Relaxed structures from a DFT study of interstitial N in ZrO2 (P21/c); at a 3-fold site of O

They can include metastable forms, forms that only their symmetry keeps from distorting, and reference structures, such as a clean host or a free molecule. Many lattices were held, and may come from another functional. Learned potentials proposed many of the starting structures, and made any amorphous part.

A supercell with the defect (1 N, 48 O and 24 Zr atoms, charge -1), relaxed in r2SCAN:
73
Lattice="-6.0151 5.2249 5.2704 -6.0151 -5.2249 5.2704 3.43 0 10.5114" pbc="T T T"
O -3.484 0.915 3.45
Zr -1.775 -0.236 3.749
Zr -4.676 -2.828 4.175
Zr -4.704 2.398 4.167
O -2.977 -1.709 4.517
O -1.108 1.28 5.149
O -5.776 -1.308 5.412
O -0.618 -1.266 5.369
O -5.725 3.962 5.376
O -3.913 -3.499 6.083
O -3.918 1.738 6.093
Zr -2.189 -2.386 6.384
Zr -2.208 2.834 6.358
Zr -5.119 0.215 6.811
Zr 0.033 0.252 6.772
O -3.386 -0.883 7.104
O -6.689 -3.891 7.78
O -6.683 1.345 7.801
O -1.554 1.334 7.776
O -6.211 -1.345 8.019
O -1.042 -1.332 8.001
O -6.204 3.891 8.003
O 0.855 1.034 8.57
O -4.351 -4.349 8.703
O -9.492 0.902 8.697
O -4.356 0.877 8.732
Zr 2.541 -0.196 8.933
Zr -7.777 -0.208 9.001
Zr -2.629 -0.222 9.007
Zr -5.547 -2.835 9.412
Zr -5.551 2.397 9.418
O -8.976 -1.724 9.723
O -3.828 -1.736 9.695
O -3.806 3.483 9.706
N 1.05 -1.246 9.994
O -7.121 1.277 10.415
O -1.965 1.277 10.408
O -6.639 -1.266 10.64
O -1.548 -1.264 10.666
O -4.783 -3.489 11.281
O 0.387 1.675 11.301
O -4.803 1.757 11.37
Zr -3.068 -2.394 11.621
Zr -3.064 2.843 11.635
Zr -11.12 0.219 12.062
Zr -5.98 0.21 12.059
Zr -0.822 0.206 12.071
O -4.246 -0.884 12.332
O -4.232 4.407 12.291
O -9.394 -0.87 12.354
O 0.83 -0.96 12.493
O -2.369 -3.869 13.014
O -7.558 1.348 13.034
O -2.4 1.334 13.037
O -1.866 3.892 13.225
O -7.084 -1.364 13.263
O -1.936 -1.342 13.298
O -5.314 0.722 13.993
Zr -8.628 -0.21 14.264
Zr -3.509 -0.235 14.276
O -4.196 2.935 14.535
Zr -6.409 -2.84 14.676
Zr -6.345 2.414 14.69
O -4.675 -1.746 14.999
O -2.807 -3.96 15.657
O -2.756 1.184 15.7
O -7.955 1.283 15.662
O -7.496 -1.262 15.895
O -5.59 1.699 16.55
Zr -3.924 2.886 16.807
Zr -3.921 -2.408 16.887
Zr -6.82 0.222 17.293
O -5.107 -0.894 17.604

A supercell with the defect (1 N, 48 O and 24 Zr atoms, charge -1), relaxed in HSE06:
73
Lattice="-6.0151 5.2249 5.2704 -6.0151 -5.2249 5.2704 3.43 0 10.5114" pbc="T T T"
O -3.473 0.933 3.43
Zr -1.781 -0.236 3.748
Zr -4.674 -2.831 4.177
Zr -4.699 2.397 4.171
O -2.989 -1.692 4.533
O -1.094 1.282 5.142
O -5.787 -1.312 5.418
O -0.633 -1.267 5.377
O -5.737 3.958 5.387
O -3.901 -3.52 6.06
O -3.905 1.721 6.072
Zr -2.195 -2.386 6.382
Zr -2.211 2.837 6.356
Zr -5.116 0.218 6.81
Zr 0.039 0.255 6.773
O -3.4 -0.904 7.124
O -6.676 -3.89 7.773
O -6.67 1.343 7.794
O -1.54 1.333 7.768
O -6.223 -1.343 8.026
O -1.057 -1.333 8.008
O -6.216 3.895 8.013
O 0.859 1.04 8.561
O -4.337 -4.327 8.681
O -9.483 0.917 8.679
O -4.343 0.898 8.709
Zr 2.533 -0.199 8.936
Zr -7.781 -0.209 8.999
Zr -2.631 -0.223 9.006
Zr -5.541 -2.835 9.413
Zr -5.546 2.396 9.417
O -8.985 -1.706 9.742
O -3.841 -1.714 9.717
O -3.818 3.505 9.726
N 1.049 -1.251 9.996
O -7.108 1.278 10.405
O -1.953 1.28 10.399
O -6.651 -1.268 10.647
O -1.559 -1.26 10.673
O -4.768 -3.511 11.263
O -4.789 1.738 11.346
O 0.393 1.668 11.287
Zr -3.07 -2.392 11.618
Zr -3.065 2.845 11.63
Zr -11.117 0.219 12.064
Zr -5.976 0.212 12.057
Zr -0.818 0.212 12.072
O -4.247 4.384 12.317
O -9.407 -0.89 12.374
O -4.257 -0.906 12.35
O 0.823 -0.965 12.504
O -2.362 -3.872 13.009
O -7.547 1.344 13.023
O -2.389 1.336 13.029
O -1.88 3.895 13.232
O -7.094 -1.362 13.271
O -1.945 -1.342 13.304
O -5.298 0.741 13.968
Zr -8.631 -0.212 14.262
Zr -3.511 -0.239 14.27
O -4.203 2.941 14.567
Zr -6.403 -2.84 14.676
Zr -6.34 2.412 14.69
O -4.685 -1.73 15.015
O -2.797 -3.96 15.652
O -2.741 1.18 15.688
O -7.943 1.283 15.655
O -7.507 -1.262 15.902
O -5.586 1.687 16.536
Zr -3.936 2.889 16.809
Zr -3.924 -2.405 16.887
Zr -6.82 0.222 17.298
O -5.116 -0.907 17.622

A supercell with the defect (1 N, 48 O and 24 Zr atoms, charge -1), relaxed in PBEsol:
73
Lattice="-6.0151 5.2249 5.2704 -6.0151 -5.2249 5.2704 3.43 0 10.5114" pbc="T T T"
O -3.477 0.919 3.444
Zr -1.771 -0.242 3.748
Zr -4.677 -2.833 4.177
Zr -4.707 2.39 4.166
O -2.979 -1.706 4.519
O -1.105 1.279 5.15
O -5.778 -1.307 5.411
O -0.62 -1.266 5.37
O -5.726 3.965 5.374
O -3.905 -3.503 6.076
O -3.914 1.734 6.085
Zr -2.184 -2.379 6.383
Zr -2.208 2.841 6.356
Zr -5.119 0.221 6.812
Zr 0.029 0.257 6.776
O -3.392 -0.889 7.109
O -6.686 -3.888 7.78
O -6.68 1.346 7.801
O -1.553 1.335 7.774
O -6.214 -1.345 8.019
O -1.047 -1.333 8.002
O -6.205 3.892 8.004
O 0.854 1.032 8.572
O -4.343 -4.339 8.696
O -9.49 0.905 8.692
O -4.348 0.885 8.722
Zr 2.546 -0.203 8.933
Zr -7.777 -0.213 9
Zr -2.627 -0.229 9.007
Zr -5.551 -2.842 9.413
Zr -5.554 2.39 9.417
O -8.981 -1.721 9.727
O -3.836 -1.728 9.703
O -3.812 3.491 9.714
N 1.045 -1.247 9.987
O -7.119 1.276 10.414
O -1.962 1.275 10.407
O -6.643 -1.266 10.64
O -1.549 -1.263 10.665
O -4.776 -3.5 11.277
O 0.388 1.68 11.299
O -4.795 1.749 11.357
Zr -3.068 -2.388 11.619
Zr -3.061 2.849 11.632
Zr -11.122 0.228 12.062
Zr -5.981 0.217 12.058
Zr -0.82 0.213 12.07
O -4.252 -0.891 12.339
O -4.245 4.39 12.309
O -9.401 -0.875 12.36
O 0.831 -0.955 12.491
O -2.372 -3.87 13.016
O -7.553 1.349 13.034
O -2.397 1.335 13.036
O -1.869 3.89 13.224
O -7.086 -1.364 13.265
O -1.937 -1.345 13.296
O -5.302 0.731 13.982
Zr -8.626 -0.217 14.263
Zr -3.505 -0.243 14.273
O -4.198 2.932 14.562
Zr -6.412 -2.846 14.676
Zr -6.349 2.407 14.693
O -4.68 -1.742 15.003
O -2.804 -3.959 15.659
O -2.753 1.182 15.697
O -7.953 1.282 15.662
O -7.5 -1.26 15.895
O -5.588 1.697 16.547
Zr -3.923 2.892 16.804
Zr -3.92 -2.4 16.886
Zr -6.825 0.229 17.295
O -5.112 -0.894 17.608

A supercell with the defect (1 N, 48 O and 24 Zr atoms, charge -1), relaxed in RPBE:
73
Lattice="-6.0151 5.2249 5.2704 -6.0151 -5.2249 5.2704 3.43 0 10.5114" pbc="T T T"
O -3.497 0.89 3.481
Zr -1.771 -0.242 3.75
Zr -4.68 -2.83 4.178
Zr -4.704 2.397 4.167
O -2.961 -1.736 4.495
O -1.123 1.275 5.156
O -5.764 -1.302 5.407
O -0.603 -1.264 5.362
O -5.715 3.968 5.366
O -3.933 -3.467 6.118
O -3.939 1.77 6.126
Zr -2.186 -2.382 6.385
Zr -2.205 2.837 6.359
Zr -5.121 0.217 6.814
Zr 0.03 0.255 6.771
O -3.366 -0.851 7.075
O -6.703 -3.891 7.786
O -6.696 1.348 7.807
O -1.568 1.337 7.783
O -6.199 -1.35 8.012
O -1.027 -1.333 7.996
O -6.192 3.884 7.993
O 0.847 1.019 8.584
O -4.372 -4.384 8.736
O -9.508 0.878 8.724
O -4.376 0.844 8.765
Zr 2.546 -0.197 8.928
Zr -7.773 -0.21 9.001
Zr -2.626 -0.225 9.008
Zr -5.55 -2.839 9.411
Zr -5.555 2.393 9.417
O -3.806 -1.77 9.66
O -8.959 -1.75 9.699
O -3.787 3.45 9.674
N 1.051 -1.249 9.983
O -7.136 1.274 10.423
O -1.975 1.271 10.415
O -6.625 -1.262 10.633
O -1.537 -1.264 10.663
O -4.803 -3.456 11.307
O 0.375 1.694 11.325
O -4.82 1.783 11.395
Zr -3.067 -2.39 11.621
Zr -3.063 2.843 11.633
Zr -11.122 0.222 12.063
Zr -5.985 0.214 12.059
Zr -0.826 0.208 12.074
O -4.229 -0.852 12.303
O -9.375 -0.838 12.325
O -4.212 4.436 12.256
O 0.838 -0.947 12.477
O -2.378 -3.863 13.019
O -2.407 1.336 13.041
O -7.571 1.353 13.044
O -1.853 3.888 13.219
O -7.072 -1.369 13.257
O -1.928 -1.345 13.296
O -5.329 0.701 14.016
Zr -8.626 -0.214 14.266
Zr -3.508 -0.234 14.276
O -4.196 2.929 14.503
Zr -6.412 -2.844 14.677
Zr -6.35 2.411 14.693
O -4.659 -1.768 14.975
O -2.818 -3.963 15.662
O -2.768 1.184 15.707
O -7.968 1.279 15.67
O -7.484 -1.26 15.891
O -5.597 1.711 16.568
Zr -3.918 2.891 16.803
Zr -3.916 -2.405 16.887
Zr -6.823 0.225 17.293
O -5.094 -0.876 17.582
